Relaxed structures: Pnnm Zr2Se(010) on Fm-3m CoSi2(111)

1 cell of Zr2Se(010) on 4 of CoSi2(111), with [001] along [10-1]; the film is strained by +3.7% and +2.7% in the plane and −2.9% along its normal. The learned potential PET-MAD placed the film on the substrate, for up to three pairs of terminations. DFT then relaxed up to 6 Å on each side of the interface, with the rest of the substrate held and the rest of the film rigid, and the same atoms of each slab alone.

The strained slab of Pnnm Zr2Se(010) alone (12 Se and 24 Zr atoms), relaxed in r2SCAN+rVV10:
36
Lattice="3.7533 0 0 0 13.0017 0 0 0 28" pbc="T T F"
Se 1.876 7.232 6.758
Zr 1.877 11.881 6.973
Zr 3.752 9.197 7.463
Zr 1.876 2.926 7.719
Se 0 0.772 7.847
Zr 3.752 5.573 8.06
Se 1.876 10.372 9.048
Zr 1.875 7.6 9.614
Se 1.876 4.697 9.923
Zr 0 2.655 10.041
Zr 1.877 12.95 10.004
Zr 3.753 9.975 10.979
Zr 3.752 5.944 11.594
Zr 0 0.366 12.465
Zr 1.878 3.018 12.465
Se 1.877 11.292 12.521
Zr 1.873 8.333 12.918
Se 1.874 5.546 13.581
Zr 0.001 10.478 14.379
Se 0.001 2.397 14.46
Zr 1.876 0.392 15.029
Zr 3.752 6.894 15.163
Se 1.876 8.901 15.728
Zr 1.878 3.964 15.812
Se 3.752 12.057 16.582
Zr 3.751 1.854 17.279
Se 0.002 4.853 17.593
Zr 1.879 6.898 17.763
Zr 0.001 9.557 17.755
Zr 1.874 12.483 18.594
Zr 1.878 3.535 19.226
Zr 3.752 6.407 20.087
Zr 1.871 9.069 20.12
Se 3.749 11.186 20.202
Zr 3.752 1.279 20.367
Se 3.752 3.89 21.205

The interface (16 Co, 12 Se, 32 Si and 24 Zr atoms), relaxed in r2SCAN+rVV10:
84
Lattice="3.7533 0 0 0 13.0017 0 0 0 40.32" pbc="T T F"
Si 3.748 2.168 7.013
Si 1.871 5.418 7.013
Si 3.748 8.669 7.013
Si 1.871 11.919 7.013
Co 1.873 3.248 7.63
Co 3.749 6.499 7.63
Co 1.873 9.749 7.63
Co 3.749 13 7.63
Si 1.873 1.083 8.407
Si 3.749 4.333 8.407
Si 1.873 7.584 8.407
Si 3.749 10.834 8.407
Si 3.75 0.001 9.931
Si 1.874 3.252 9.931
Si 3.75 6.502 9.931
Si 1.874 9.753 9.931
Co 1.87 1.084 10.704
Co 3.747 4.334 10.704
Co 1.87 7.585 10.704
Co 3.747 10.835 10.704
Si 3.75 2.168 11.471
Si 1.873 5.418 11.471
Si 3.75 8.669 11.471
Si 1.873 11.919 11.471
Si 1.874 1.123 13.01
Si 3.75 4.375 13.004
Si 1.874 7.604 13.008
Si 3.75 10.842 12.993
Co 1.874 11.927 13.73
Co 3.75 2.224 13.801
Co 1.874 5.445 13.8
Co 3.75 8.69 13.793
Si 3.75 0.026 14.458
Si 1.874 3.303 14.548
Si 1.874 9.762 14.532
Si 3.75 6.529 14.551
Si 1.874 11.867 15.948
Si 3.751 2.258 16.049
Si 3.751 8.715 16.03
Si 1.874 5.449 16.057
Co 3.751 12.999 16.753
Co 3.751 6.55 16.891
Co 1.874 9.78 16.928
Co 1.874 3.312 16.991
Si 1.874 1.071 17.129
Si 1.874 7.581 17.429
Si 3.751 10.903 17.46
Si 3.751 4.411 17.554
Zr 3.751 8.619 19.004
Zr 1.874 12.243 19.084
Se 1.874 2.258 19.211
Zr 1.874 5.52 19.198
Se 1.875 9.865 20.453
Zr 3.751 1.847 20.996
Zr 3.752 11.382 21.685
Zr 3.751 5.555 22.184
Se 1.874 3.466 22.544
Zr 1.874 8.121 22.45
Zr 1.874 0.52 22.974
Se 1.875 10.706 23.611
Zr 3.75 2.627 24.357
Se 3.75 7.547 24.436
Zr 1.876 5.542 25.003
Zr 3.752 12.047 25.136
Se 1.875 1.051 25.704
Zr 1.873 9.115 25.782
Se 3.752 4.193 26.588
Zr 3.751 6.982 27.248
Se 3.75 9.933 27.646
Zr 3.751 1.668 27.704
Zr 1.876 12.011 27.698
Zr 1.876 4.678 28.566
Zr 1.873 8.586 29.201
Zr 1.876 1.32 30.096
Se 0.001 3.37 30.248
Zr 0.001 11.629 30.151
Zr 3.75 6.282 30.541
Se 3.75 9.069 31.122
Zr 1.877 4.224 32.099
Se 1.871 12.408 32.281
Zr 3.751 1.501 32.381
Zr 1.874 7.827 32.681
Zr 3.748 10.55 33.221
Se 3.752 5.883 33.381

The strained slab of Pnnm Zr2Se(010) alone (12 Se and 24 Zr atoms), relaxed in r2SCAN+rVV10:
36
Lattice="3.7533 0 0 0 13.0017 0 0 0 28" pbc="T T F"
Se 1.875 2.421 6.736
Zr 1.875 12.853 7.591
Se 1.876 9.802 7.76
Zr 1.876 4.936 7.908
Zr 3.753 7.644 7.858
Zr 3.752 2.053 8.709
Zr 3.753 11.109 9.387
Se 1.875 3.381 10.317
Zr 3.752 5.453 10.251
Zr 1.876 8.148 10.264
Zr 1.876 0.451 10.718
Se 1.876 10.682 11.385
Zr 3.752 2.615 12.188
Se 3.752 7.535 12.266
Zr 1.877 5.529 12.833
Zr 0 12.034 12.966
Se 1.877 1.039 13.534
Zr 1.874 9.102 13.612
Se 0 4.181 14.418
Zr 3.752 6.97 15.079
Zr 3.752 1.655 15.535
Se 3.751 9.921 15.476
Zr 1.878 11.999 15.528
Zr 1.877 4.665 16.397
Zr 1.874 8.574 17.031
Zr 1.878 1.308 17.926
Zr 0.002 11.617 17.981
Se 0.002 3.357 18.078
Zr 3.751 6.27 18.372
Se 3.751 9.057 18.952
Zr 1.878 4.211 19.929
Se 1.872 12.396 20.111
Zr 3.752 1.489 20.211
Zr 1.875 7.815 20.512
Zr 3.749 10.538 21.052
Se 0 5.871 21.211

The interface (16 Co, 12 Se, 32 Si and 24 Zr atoms), relaxed in r2SCAN+rVV10:
84
Lattice="3.7533 0 0 0 13.0017 0 0 0 40.96" pbc="T T F"
Si 3.748 2.168 6.772
Si 1.871 5.418 6.772
Si 3.748 8.669 6.772
Si 1.871 11.919 6.772
Co 1.873 3.248 7.389
Co 3.749 6.499 7.389
Co 1.873 9.749 7.389
Co 3.749 13 7.389
Si 1.873 1.083 8.166
Si 3.749 4.333 8.166
Si 1.873 7.584 8.166
Si 3.749 10.834 8.166
Si 3.75 0.001 9.69
Si 1.874 3.252 9.69
Si 3.75 6.502 9.69
Si 1.874 9.753 9.69
Co 1.87 1.084 10.462
Co 3.747 4.334 10.462
Co 1.87 7.585 10.462
Co 3.747 10.835 10.462
Si 3.75 2.168 11.229
Si 1.873 5.418 11.229
Si 3.75 8.669 11.229
Si 1.873 11.919 11.229
Si 1.873 1.133 12.749
Si 3.75 4.414 12.78
Si 1.873 7.591 12.761
Si 3.75 10.82 12.763
Co 3.75 2.225 13.508
Co 3.75 8.637 13.546
Co 1.873 11.951 13.491
Co 1.873 5.481 13.625
Si 3.75 0.039 14.204
Si 1.873 9.743 14.232
Si 1.873 3.318 14.282
Si 3.749 6.505 14.45
Si 3.75 2.305 15.721
Si 1.873 11.908 15.69
Si 3.749 8.568 15.844
Si 1.873 5.52 15.934
Co 3.75 0.015 16.533
Co 1.873 9.745 16.509
Co 1.873 3.339 16.633
Si 1.873 1.19 16.917
Co 3.749 6.523 16.969
Si 3.749 10.75 17.01
Si 3.75 4.168 17.596
Si 1.873 7.838 17.608
Zr 1.873 11.703 18.64
Se 3.75 0.786 18.74
Zr 1.873 5.611 18.907
Zr 1.873 2.576 19.396
Se 3.749 10.179 20.085
Zr 3.749 7.602 20.684
Zr 3.75 12.849 21.119
Se 3.75 2.892 21.394
Zr 1.873 10.512 22.059
Zr 1.873 1.488 22.837
Zr 1.872 7.11 23.362
Zr 3.749 4.545 23.558
Se 3.748 9.165 23.669
Zr 3.751 12.148 24.061
Se 3.75 1.935 24.727
Zr 1.871 10.006 25.528
Se 1.871 5.086 25.606
Zr 3.75 7.091 26.173
Zr 1.873 0.586 26.306
Se 3.749 11.582 26.874
Zr 3.747 3.518 26.952
Se 1.872 8.44 27.758
Zr 1.871 5.651 28.419
Se 1.871 2.702 28.803
Zr 3.75 0.627 28.899
Zr 1.872 10.975 28.889
Zr 3.748 8.027 29.709
Zr 3.747 4.016 30.461
Zr 1.871 1.079 31.21
Se 1.872 9.391 31.334
Zr 3.746 11.514 31.285
Zr 1.871 6.388 31.602
Se 1.872 3.532 32.521
Zr 3.75 8.351 33.041
Zr 3.747 5.216 33.611
Se 1.872 6.993 34.467

The strained slab of Pnnm Zr2Se(010) alone (12 Se and 24 Zr atoms), relaxed in r2SCAN+rVV10:
36
Lattice="3.7533 0 0 0 13.0017 0 0 0 30.24" pbc="T T F"
Se 3.748 1.116 6.866
Zr 1.872 12.302 7.721
Zr 1.872 2.486 8.312
Se 3.748 10.621 8.828
Zr 3.748 0.474 9.714
Zr 1.871 5.535 10.018
Se 3.748 3.407 10.084
Zr 3.748 8.163 10.152
Zr 1.872 11.109 10.877
Zr 1.872 2.1 11.667
Zr 3.748 5.045 12.456
Zr 1.871 7.729 12.465
Se 3.747 9.808 12.534
Zr 3.75 12.724 12.94
Se 3.749 2.511 13.606
Zr 1.87 10.582 14.407
Se 1.87 5.661 14.486
Zr 3.749 7.667 15.053
Zr 1.872 1.162 15.186
Zr 3.745 4.094 15.832
Se 3.748 12.157 15.754
Se 1.871 9.015 16.637
Zr 1.87 6.226 17.298
Se 1.87 3.277 17.683
Zr 3.749 1.203 17.778
Zr 1.871 11.551 17.769
Zr 3.747 8.602 18.588
Zr 3.746 4.592 19.34
Zr 1.87 1.654 20.09
Se 1.871 9.967 20.214
Zr 3.745 12.089 20.165
Zr 1.87 6.963 20.482
Se 1.871 4.108 21.4
Zr 3.749 8.926 21.92
Zr 3.746 5.792 22.491
Se 1.871 7.568 23.347
